Relaxed structures: P-62m CaAgAs(0001) on Pmn21 Cu3AsS4(010)

2 cells of CaAgAs(0001) on 2 of Cu3AsS4(010), with [11-20] along [100]; the film is strained by +2.1% and −1.8% in the plane and +0.0% along its normal. The learned potential PET-MAD placed the film on the substrate, for up to three pairs of terminations. DFT then relaxed up to 6 Å on each side of the interface, with the rest of the substrate held and the rest of the film rigid, and the same atoms of each slab alone.

The interface (36 Ag, 52 As, 36 Ca, 48 Cu and 64 S atoms), relaxed in r2SCAN+rVV10:
236
Lattice="0 7.3351 0 -12.2147 0 0 0 0 64.8" pbc="T T F"
S -11.546 1.859 6.844
S -5.438 1.859 6.844
S -11.544 5.47 6.846
S -5.437 5.47 6.846
Cu -9.489 1.772 7.561
Cu -3.382 1.772 7.561
Cu -9.488 5.554 7.562
Cu -3.381 5.554 7.562
S -8.39 3.664 7.82
S -2.282 3.664 7.82
As -6.136 3.664 7.927
As -0.029 3.664 7.927
Cu -12.137 7.332 8.054
Cu -6.029 7.332 8.054
S -8.333 7.331 8.16
S -2.226 7.331 8.16
S -11.462 3.672 10.047
Cu -9.183 3.666 9.995
S -5.355 3.672 10.047
Cu -3.075 3.666 9.995
S -11.416 7.334 10.225
As -9.173 7.333 10.239
S -5.309 7.334 10.225
As -3.065 7.333 10.239
S -8.408 1.86 11.232
Cu -6.151 1.872 11.165
S -2.3 1.86 11.232
Cu -0.043 1.872 11.165
S -8.411 5.471 11.232
Cu -6.153 5.469 11.17
S -2.304 5.471 11.232
Cu -0.045 5.469 11.17
S -11.461 1.839 13.296
S -5.354 1.839 13.296
S -11.461 5.497 13.296
S -5.354 5.497 13.296
Cu -9.205 1.821 13.356
Cu -3.098 1.821 13.356
Cu -9.205 5.515 13.356
Cu -3.098 5.515 13.356
S -8.344 3.668 14.339
S -2.236 3.668 14.339
S -8.382 0 14.448
Cu -6.113 0 14.441
S -2.275 0 14.448
Cu -0.006 0 14.441
As -12.213 3.668 14.367
As -6.106 3.668 14.367
As -9.159 0 16.538
As -3.052 0 16.538
S -11.436 3.668 16.456
Cu -9.167 3.668 16.463
S -5.329 3.668 16.456
Cu -3.06 3.668 16.463
S -11.397 0 16.565
S -5.29 0 16.565
Cu -6.151 1.847 17.548
Cu -0.044 1.847 17.548
Cu -6.151 5.488 17.548
Cu -0.044 5.488 17.548
S -8.408 1.829 17.608
S -2.3 1.829 17.608
S -8.408 5.506 17.608
S -2.3 5.506 17.608
S -11.461 1.839 19.679
Cu -9.205 1.821 19.738
S -5.354 1.839 19.679
Cu -3.098 1.821 19.738
S -11.461 5.497 19.679
Cu -9.205 5.515 19.738
S -5.354 5.497 19.679
Cu -3.098 5.515 19.738
As -12.213 3.668 20.749
S -8.344 3.668 20.722
As -6.106 3.668 20.749
S -2.236 3.668 20.722
S -8.382 0 20.831
Cu -6.113 0 20.824
S -2.275 0 20.831
Cu -0.006 0 20.824
S -11.436 3.668 22.839
Cu -9.167 3.668 22.846
S -5.329 3.668 22.839
Cu -3.06 3.668 22.846
S -11.397 0 22.948
As -9.159 0 22.92
S -5.29 0 22.948
As -3.052 0 22.92
Cu -6.151 1.847 23.931
Cu -0.044 1.847 23.931
Cu -6.151 5.488 23.931
Cu -0.044 5.488 23.931
S -8.408 1.829 23.99
S -2.3 1.829 23.99
S -8.408 5.506 23.99
S -2.3 5.506 23.99
S -5.373 1.878 26.029
S -5.368 5.476 26.036
S -11.455 1.806 26.06
Cu -9.194 1.803 26.122
Cu -3.13 1.948 26.14
S -11.447 5.516 26.076
Cu -9.188 5.506 26.119
Cu -3.121 5.553 26.143
S -8.254 3.656 26.996
Cu -6.097 0.006 27.137
S -2.266 0.089 27.131
As -0.003 3.666 27.116
S -2.354 3.75 27.248
S -8.36 7.315 27.207
As -5.998 3.667 27.309
Cu -12.206 7.329 27.289
S -11.106 3.483 29.114
S -5.254 0.126 29.248
Cu -8.749 3.596 29.212
As -3.018 7.044 29.208
Cu -2.961 3.661 29.375
As -9.001 7.216 29.352
S -11.287 7.068 29.454
Cu -0.053 1.672 29.556
Cu -6.046 2.018 30.079
Cu -6.058 5.601 30.108
S -2.123 1.58 30.282
Cu -11.969 5.121 30.289
S -8.199 1.757 30.421
S -8.23 5.437 30.458
S -4.903 3.796 30.551
S -1.845 5.206 31.016
Ca -9.819 3.182 32.223
Ca -0.587 0.113 32.259
Ca -3.125 3.113 32.431
As -0.267 4.36 32.598
As -10.581 0.942 34.282
Ag -10.955 5.648 34.292
As -2.535 0.813 34.418
As -8.535 4.532 34.439
Ag -0.51 2.542 34.483
As -4.509 4.518 34.54
Ag -1.985 5.457 34.485
Ag -6.514 6.249 34.506
Ag -8.069 1.836 34.563
Ag -5.006 1.826 34.627
Ca -0.425 0.206 36.498
As -6.56 0.834 36.512
Ca -10.133 3.028 36.509
As -0.398 4.554 36.545
Ca -4.012 6.649 36.539
Ca -9.083 6.662 36.491
Ca -2.935 3.01 36.565
Ca -6.547 3.883 36.558
As -10.605 0.864 38.671
As -2.474 0.859 38.672
Ag -8.024 1.762 38.671
Ag -5.042 1.785 38.67
Ag -0.445 2.684 38.67
As -8.582 4.526 38.672
As -4.498 4.532 38.671
Ag -1.917 5.429 38.671
Ag -11.149 5.453 38.67
Ag -6.552 6.352 38.67
Ca -0.437 0.219 40.805
As -6.534 0.86 40.804
Ca -10.095 2.995 40.804
Ca -2.981 3.002 40.803
Ca -6.544 3.887 40.805
As -0.426 4.528 40.804
Ca -9.089 6.67 40.803
Ca -3.988 6.663 40.804
As -10.605 0.864 42.937
As -2.474 0.859 42.937
Ag -8.024 1.762 42.937
Ag -5.042 1.785 42.937
Ag -0.445 2.684 42.936
As -8.582 4.526 42.937
As -4.498 4.532 42.937
Ag -1.917 5.429 42.937
Ag -11.149 5.453 42.937
Ag -6.552 6.352 42.936
Ca -0.437 0.219 45.071
As -6.534 0.86 45.07
Ca -10.095 2.995 45.07
Ca -2.981 3.002 45.069
Ca -6.544 3.887 45.071
As -0.426 4.528 45.07
Ca -9.089 6.67 45.069
Ca -3.988 6.663 45.07
As -10.605 0.864 47.203
As -2.474 0.859 47.203
Ag -8.024 1.762 47.203
Ag -5.042 1.785 47.202
Ag -0.445 2.684 47.202
As -8.582 4.526 47.203
As -4.498 4.532 47.203
Ag -1.917 5.429 47.203
Ag -11.149 5.453 47.202
Ag -6.552 6.352 47.202
Ca -0.437 0.219 49.337
As -6.534 0.86 49.336
Ca -10.095 2.995 49.336
Ca -2.981 3.002 49.335
Ca -6.544 3.887 49.337
As -0.426 4.528 49.336
Ca -9.089 6.67 49.335
Ca -3.988 6.663 49.336
As -10.605 0.864 51.469
As -2.474 0.859 51.469
Ag -8.024 1.762 51.469
Ag -5.042 1.785 51.468
Ag -0.445 2.684 51.468
As -8.582 4.526 51.469
As -4.498 4.532 51.469
Ag -1.917 5.429 51.469
Ag -11.149 5.453 51.468
Ag -6.552 6.352 51.468
Ca -0.43 0.212 53.561
As -6.535 0.894 53.577
Ca -10.082 2.962 53.61
Ca -2.99 2.962 53.612
Ca -6.536 3.915 53.607
As -0.429 4.476 53.648
Ca -9.051 6.691 53.562
Ca -4.022 6.692 53.558
Ag -11.118 5.506 55.522
Ag -1.96 5.503 55.521
Ag -0.434 2.593 55.584
As -10.639 0.861 55.697
As -2.437 0.856 55.695
Ag -8.08 1.742 55.682
Ag -4.994 1.747 55.681
Ag -6.541 6.356 55.716
As -8.619 4.526 55.801
As -4.457 4.526 55.8
Ca -6.538 3.631 57.58
Ca -9.069 6.833 57.576
Ca -4.004 6.833 57.578
As -6.538 0.767 57.971

The strained slab of P-62m CaAgAs(0001) alone (36 Ag, 36 As and 36 Ca atoms), relaxed in r2SCAN+rVV10:
108
Lattice="0 7.3351 0 -12.2147 0 0 0 0 40.32" pbc="T T F"
As -0.434 4.417 7.298
Ca -0.435 7.304 7.637
Ca -10.111 3.145 7.667
Ca -2.972 3.147 7.666
As -10.575 0.842 9.425
As -2.509 0.842 9.425
Ag -0.434 2.675 9.508
As -8.544 4.503 9.538
As -4.539 4.504 9.538
Ag -11.098 5.415 9.533
Ag -1.986 5.417 9.538
Ag -8.076 1.827 9.712
Ag -5.007 1.827 9.711
Ag -6.542 6.24 9.662
Ca -0.435 0.222 11.604
As -6.54 0.806 11.595
Ca -9.09 6.624 11.603
Ca -3.995 6.624 11.607
Ca -10.145 3.016 11.657
Ca -2.939 3.017 11.654
Ca -6.543 3.861 11.659
As -0.432 4.555 11.654
As -2.478 0.848 13.762
As -10.609 0.854 13.761
Ag -8.028 1.751 13.761
Ag -5.046 1.775 13.761
Ag -0.449 2.674 13.76
As -8.585 4.516 13.762
As -4.501 4.521 13.761
Ag -11.153 5.443 13.761
Ag -1.92 5.419 13.761
Ag -6.556 6.342 13.76
Ca -0.441 0.209 15.895
As -6.537 0.85 15.894
Ca -10.099 2.985 15.895
Ca -2.985 2.992 15.894
Ca -6.548 3.877 15.895
As -0.43 4.518 15.894
Ca -9.092 6.66 15.894
Ca -3.992 6.653 15.895
As -2.478 0.848 18.028
As -10.609 0.854 18.027
Ag -8.028 1.751 18.027
Ag -5.046 1.775 18.027
Ag -0.449 2.674 18.026
As -8.585 4.516 18.028
As -4.501 4.521 18.027
Ag -11.153 5.443 18.027
Ag -1.92 5.419 18.027
Ag -6.556 6.342 18.026
Ca -0.441 0.209 20.161
As -6.537 0.85 20.16
Ca -10.099 2.985 20.161
Ca -2.985 2.992 20.16
Ca -6.548 3.877 20.161
As -0.43 4.518 20.16
Ca -9.092 6.66 20.16
Ca -3.992 6.653 20.161
As -2.478 0.848 22.294
As -10.609 0.854 22.293
Ag -8.028 1.751 22.293
Ag -5.046 1.775 22.293
Ag -0.449 2.674 22.292
As -8.585 4.516 22.294
As -4.501 4.521 22.293
Ag -11.153 5.443 22.293
Ag -1.92 5.419 22.293
Ag -6.556 6.342 22.292
Ca -0.441 0.209 24.427
As -6.537 0.85 24.426
Ca -10.099 2.985 24.427
Ca -2.985 2.992 24.426
Ca -6.548 3.877 24.427
As -0.43 4.518 24.426
Ca -9.092 6.66 24.426
Ca -3.992 6.653 24.427
As -2.478 0.848 26.56
As -10.609 0.854 26.559
Ag -8.028 1.751 26.559
Ag -5.046 1.775 26.559
Ag -0.449 2.674 26.558
As -8.585 4.516 26.56
As -4.501 4.521 26.559
Ag -11.153 5.443 26.559
Ag -1.92 5.419 26.559
Ag -6.556 6.342 26.558
Ca -4.025 6.681 28.648
Ca -0.433 0.202 28.652
As -6.538 0.884 28.668
Ca -10.086 2.952 28.701
Ca -2.994 2.951 28.702
Ca -6.54 3.905 28.698
As -0.432 4.466 28.739
Ca -9.055 6.681 28.653
Ag -11.121 5.496 30.612
Ag -1.963 5.492 30.611
Ag -0.437 2.583 30.675
As -2.44 0.846 30.785
As -10.643 0.85 30.788
Ag -8.084 1.732 30.772
Ag -4.997 1.737 30.771
Ag -6.544 6.346 30.807
As -8.623 4.516 30.892
As -4.46 4.515 30.89
Ca -6.541 3.62 32.67
Ca -9.073 6.823 32.667
Ca -4.007 6.823 32.669
As -6.541 0.756 33.062
